Relaxed surfaces of TbCrSi (Pnma)

Miller indices refer to the conventional cell with roughly a = 7.0 Å, b = 4.2 Å, c = 7.9 Å. A slab's termination, or an adsorbate's site, needn't be the most stable one. Unless it was free, the lattice is the bulk crystal's, which may come from another functional.

A (101) slab (8 Cr, 8 Si and 8 Tb atoms), relaxed in r2SCAN:
24
Lattice="4.272 0 0 0 10.5345 0 0 0 24.0889" pbc="T T F"
Tb 3.204 2.153 7.83
Si 1.068 0.027 7.935
Tb 1.068 7.65 7.922
Cr 3.204 5.432 8.451
Si 1.068 4.059 8.82
Cr 3.204 9.923 9.008
Cr 1.068 1.659 9.906
Si 3.204 7.47 10.003
Cr 1.068 6.075 10.485
Tb 3.204 3.917 11.011
Si 3.204 0.908 11.123
Tb 1.068 9.331 11.075
Si 1.068 4.877 12.966
Tb 3.204 6.989 13.015
Tb 1.068 1.869 13.078
Cr 3.204 10.245 13.604
Si 1.068 8.851 14.086
Cr 3.204 4.127 14.182
Cr 1.068 6.398 15.08
Si 3.204 1.727 15.269
Cr 1.068 0.354 15.637
Si 3.204 5.759 16.153
Tb 3.204 8.67 16.166
Tb 1.068 3.633 16.259

A (102) slab (16 Cr, 16 Si and 16 Tb atoms, net moment 1 μB), relaxed in r2SCAN with the first 18 atoms held:
48
Lattice="4.272 0 0 0 16.1571 0 0 0 28.6344" pbc="T T F"
Tb 3.204 8.735 11.827
Cr 3.204 15.497 12.243
Tb 3.204 12.269 12.741
Si 3.204 5.939 12.972
Si 3.204 1.783 13.184
Si 1.068 14.374 13.168
Si 1.068 10.218 13.38
Tb 1.068 3.888 13.611
Cr 1.068 0.66 14.109
Tb 1.068 7.423 14.525
Cr 3.204 10.033 14.824
Cr 1.068 12.316 14.946
Tb 3.204 14.927 15.244
Cr 3.204 5.533 15.66
Tb 3.204 2.304 16.159
Si 3.204 12.132 16.389
Si 1.068 4.409 16.586
Si 3.204 7.976 16.601
Tb 1.068 11.324 7.762
Cr 3.204 13.893 7.962
Cr 1.068 15.977 8.127
Tb 3.204 2.416 8.395
Cr 3.204 9.419 8.915
Tb 3.204 6.206 9.248
Si 3.204 15.953 9.645
Si 1.068 4.032 9.748
Si 1.068 8.211 9.748
Si 3.204 11.797 9.799
Tb 1.068 13.854 10.253
Cr 1.068 10.625 10.685
Tb 1.068 1.301 11.078
Cr 3.204 3.908 11.281
Cr 1.068 6.061 11.446
Si 1.068 0.267 16.778
Tb 1.068 10.035 17.028
Cr 1.068 6.828 17.482
Tb 1.068 13.614 17.923
Cr 3.204 16.125 18.164
Cr 1.068 2.335 18.312
Tb 3.204 4.903 18.8
Cr 3.204 11.801 19.185
Si 3.204 2.09 19.538
Tb 3.204 8.55 19.68
Si 1.068 10.718 19.775
Si 1.068 6.68 19.897
Si 3.204 14.286 19.991
Tb 1.068 0.197 20.379
Cr 1.068 13.068 20.765

A (201) slab (16 Cr, 16 Si and 16 Tb atoms), relaxed in r2SCAN:
48
Lattice="4.272 0 0 0 17.1414 0 0 0 27.3292" pbc="T T F"
Si 1.068 15.941 7.831
Cr 3.204 0.026 7.972
Tb 1.068 2.186 8.046
Cr 1.068 13.249 8.071
Tb 1.068 10.009 8.301
Si 1.068 4.983 8.929
Si 3.204 11.964 8.938
Tb 3.204 7.055 9.305
Tb 3.204 14.9 9.732
Cr 3.204 4.084 9.755
Si 3.204 1.489 10.021
Cr 1.068 0.034 10.146
Cr 3.204 10.023 10.749
Si 1.068 8.585 10.846
Tb 1.068 12.27 11.091
Cr 1.068 5.971 11.295
Tb 1.068 2.916 11.577
Si 1.068 15.156 11.888
Si 3.204 4.898 12.245
Tb 3.204 0.072 12.662
Tb 3.204 7.821 12.905
Cr 3.204 14.164 12.934
Si 3.204 11.411 13.048
Cr 1.068 9.969 13.091
Cr 3.204 2.981 14.239
Si 1.068 1.539 14.282
Tb 1.068 5.129 14.425
Cr 1.068 15.927 14.396
Tb 1.068 12.878 14.668
Si 1.068 8.052 15.084
Si 3.204 14.935 15.442
Tb 3.204 10.034 15.754
Cr 3.204 6.979 16.035
Tb 3.204 0.68 16.238
Si 3.204 4.365 16.484
Cr 1.068 2.927 16.581
Cr 3.204 12.916 17.184
Si 1.068 11.46 17.31
Cr 1.068 8.866 17.575
Tb 1.068 15.191 17.598
Tb 1.068 5.895 18.025
Si 1.068 0.985 18.392
Si 3.204 7.967 18.401
Tb 3.204 2.94 19.029
Tb 3.204 10.763 19.284
Cr 3.204 16.841 19.258
Cr 1.068 12.923 19.359
Si 3.204 14.15 19.5

A (013) slab (20 Cr, 20 Si and 20 Tb atoms), relaxed in r2SCAN:
60
Lattice="7.0729 0 0 0 15.0067 0 0 0 25.0445" pbc="T T F"
Tb 0.113 1.265 7.73
Tb 3.424 8.768 7.73
Si 1.526 3.914 7.866
Si 2.011 11.417 7.866
Cr 0.969 6.416 7.983
Cr 2.567 13.919 7.983
Cr 6.132 4.274 8.269
Cr 4.477 11.777 8.269
Si 5.538 6.857 8.376
Si 5.071 14.36 8.376
Tb 3.611 1.854 8.48
Tb 6.999 9.357 8.48
Tb 3.396 5.228 9.702
Tb 0.14 12.732 9.702
Si 1.577 0.365 10.075
Si 1.96 7.868 10.075
Cr 0.943 2.863 10.152
Cr 2.593 10.366 10.152
Cr 6.102 0.615 10.478
Si 5.418 3.13 10.477
Cr 4.508 8.119 10.478
Si 5.191 10.634 10.477
Tb 6.935 5.774 10.75
Tb 3.674 13.277 10.75
Tb 3.391 1.646 12.082
Tb 0.145 9.149 12.082
Si 1.933 4.273 12.261
Si 1.603 11.776 12.261
Cr 2.584 6.789 12.356
Cr 0.953 14.292 12.356
Cr 4.489 4.57 12.689
Cr 6.12 12.073 12.689
Si 5.14 7.086 12.784
Si 5.469 14.589 12.784
Tb 6.928 2.209 12.962
Tb 3.681 9.712 12.962
Tb 0.138 5.585 14.294
Tb 3.399 13.088 14.294
Si 1.882 0.725 14.568
Cr 2.565 3.24 14.566
Si 1.655 8.228 14.568
Cr 0.971 10.743 14.566
Cr 4.48 0.993 14.892
Cr 6.129 8.496 14.892
Si 5.113 3.49 14.97
Si 5.496 10.994 14.97
Tb 3.677 6.13 15.343
Tb 6.933 13.633 15.343
Tb 0.074 2.001 16.565
Tb 3.463 9.504 16.565
Si 1.535 4.501 16.669
Si 2.002 12.005 16.669
Cr 0.942 7.084 16.776
Cr 2.595 14.587 16.776
Cr 6.104 4.943 17.061
Cr 4.505 12.446 17.061
Si 5.548 7.444 17.178
Si 5.062 14.948 17.178
Tb 3.649 2.59 17.314
Tb 6.961 10.093 17.314

A (101) slab (24 Cr, 24 Si and 24 Tb atoms), relaxed in r2SCAN:
72
Lattice="10.5345 0 0 0 12.816 0 0 0 24.0889" pbc="T T F"
Tb 2.152 1.058 7.81
Tb 2.152 5.33 7.81
Tb 2.152 9.602 7.81
Si 0.026 3.194 7.915
Tb 7.648 3.194 7.903
Si 0.026 7.466 7.915
Tb 7.648 7.466 7.903
Si 0.026 11.738 7.915
Tb 7.648 11.738 7.903
Cr 5.43 1.058 8.429
Cr 5.43 5.33 8.429
Cr 5.43 9.602 8.429
Si 4.057 3.194 8.802
Si 4.057 7.466 8.802
Si 4.057 11.738 8.802
Cr 9.92 1.058 8.988
Cr 9.92 5.33 8.988
Cr 9.92 9.602 8.988
Cr 1.656 3.194 9.886
Cr 1.656 7.466 9.886
Cr 1.656 11.738 9.886
Si 7.467 1.058 9.984
Si 7.467 5.33 9.984
Si 7.467 9.602 9.984
Cr 6.072 3.194 10.466
Cr 6.072 7.466 10.466
Cr 6.072 11.738 10.466
Tb 3.916 1.058 10.991
Tb 3.916 5.33 10.991
Tb 3.916 9.602 10.991
Si 0.906 1.058 11.103
Tb 9.329 3.194 11.055
Si 0.906 5.33 11.103
Tb 9.329 7.466 11.055
Si 0.906 9.602 11.103
Tb 9.329 11.738 11.055
Si 4.875 3.194 12.947
Si 4.875 7.466 12.947
Si 4.875 11.738 12.947
Tb 6.987 1.058 12.994
Tb 6.987 5.33 12.994
Tb 6.987 9.602 12.994
Tb 1.866 3.194 13.058
Tb 1.866 7.466 13.058
Tb 1.866 11.738 13.058
Cr 10.243 1.058 13.583
Cr 10.243 5.33 13.583
Cr 10.243 9.602 13.583
Si 8.848 3.194 14.065
Si 8.848 7.466 14.065
Si 8.848 11.738 14.065
Cr 4.125 1.058 14.163
Cr 4.125 5.33 14.163
Cr 4.125 9.602 14.163
Cr 6.396 3.194 15.061
Cr 6.396 7.466 15.061
Cr 6.396 11.738 15.061
Si 1.724 1.058 15.247
Si 1.724 5.33 15.247
Si 1.724 9.602 15.247
Cr 0.351 3.194 15.618
Cr 0.351 7.466 15.618
Cr 0.351 11.738 15.618
Si 5.755 1.058 16.134
Tb 8.668 1.058 16.145
Si 5.755 5.33 16.134
Tb 8.668 5.33 16.145
Si 5.755 9.602 16.134
Tb 8.668 9.602 16.145
Tb 3.629 3.194 16.239
Tb 3.629 7.466 16.239
Tb 3.629 11.738 16.239
